Relaxed point defects in Ti3NbIn2N2 (P3m1)

Each is one defect in a periodic cell, named by the atoms that it adds and removes. Nearby atoms may have rearranged, and its site needn't be the most stable one. Unless it was free, the lattice is the bulk crystal's, which may come from another functional.

One In vacancy (In23N24Nb12Ti36), relaxed in LDA:
95
Lattice="-9.1688 -5.2936 0 9.1688 -5.2936 0 0 0 13.7973" pbc="T T T"
Ti -1.533 -7.936 0.005
Ti 1.533 -7.936 0.005
Ti -6.106 -5.292 0.005
Ti 6.106 -5.292 0.005
Ti -1.53 -2.653 0.005
Ti 1.53 -2.653 0.005
In 0 -8.823 2.335
In -4.582 -6.179 2.336
In -1.527 -6.172 2.336
In 1.527 -6.172 2.336
In 4.582 -6.179 2.336
In -6.108 -3.527 2.338
In -3.06 -3.53 2.336
In 0 -3.534 2.338
In 3.06 -3.53 2.336
In 6.108 -3.527 2.338
In -1.528 -0.882 2.335
In 1.528 -0.882 2.335
Ti -1.535 -7.935 4.671
Ti 1.535 -7.935 4.671
Ti -6.104 -5.29 4.671
Ti -3.056 -5.294 4.678
Ti 0 -5.299 4.681
Ti 3.056 -5.294 4.678
Ti 6.104 -5.29 4.671
Ti -1.529 -2.656 4.671
Ti 1.529 -2.656 4.671
Ti -4.58 -2.644 4.681
Ti 4.58 -2.644 4.681
Ti 0 0 4.674
N -3.058 -7.057 5.741
N 0 -7.072 5.746
N 3.058 -7.057 5.741
N -7.634 -4.408 5.722
N -4.582 -4.41 5.741
N -1.529 -4.414 5.741
N 1.529 -4.414 5.741
N 4.582 -4.41 5.741
N 7.634 -4.408 5.722
N -3.044 -1.757 5.746
N 0 -1.772 5.722
N 3.044 -1.757 5.746
Ti 0 -8.827 6.774
Ti -4.583 -6.175 6.806
Ti -1.529 -6.175 6.806
Ti 1.529 -6.175 6.806
Ti 4.583 -6.175 6.806
Ti -6.117 -3.531 6.799
Ti -3.056 -3.531 6.806
Ti 0 -3.524 6.799
Ti 3.056 -3.531 6.806
Ti 6.117 -3.531 6.799
Ti -1.524 -0.88 6.774
Ti 1.524 -0.88 6.774
In -1.461 -8.055 9.131
In 1.461 -8.055 9.131
In -6.246 -5.295 9.131
In -3.056 -5.294 9.131
In 0 -5.285 9.131
In 3.056 -5.294 9.131
In 6.246 -5.295 9.131
In -4.592 -2.651 9.131
In 4.592 -2.651 9.131
In -1.462 -2.531 9.131
In 1.462 -2.531 9.131
Nb -4.582 -6.179 11.52
Nb -1.527 -6.173 11.52
Nb 1.527 -6.173 11.52
Nb 4.582 -6.179 11.52
Nb -6.119 -3.533 11.52
Nb -3.06 -3.53 11.52
Nb 0 -3.521 11.52
Nb 3.06 -3.53 11.52
Nb 6.119 -3.533 11.52
Nb 0 -8.825 11.552
Nb -1.526 -0.881 11.552
Nb 1.526 -0.881 11.552
N -3.059 -7.058 12.766
N 0 -7.07 12.763
N 3.059 -7.058 12.766
N -7.63 -4.405 12.782
N -4.583 -4.409 12.766
N -1.527 -4.414 12.766
N 1.527 -4.414 12.766
N 4.583 -4.409 12.766
N 7.63 -4.405 12.782
N -3.046 -1.758 12.763
N 0 -1.776 12.782
N 3.046 -1.758 12.763
Ti -3.056 -5.294 13.794
Ti 0 -5.298 13.794
Ti 3.056 -5.294 13.794
Ti -4.581 -2.645 13.794
Ti 4.581 -2.645 13.794
Ti 0 0 13.795
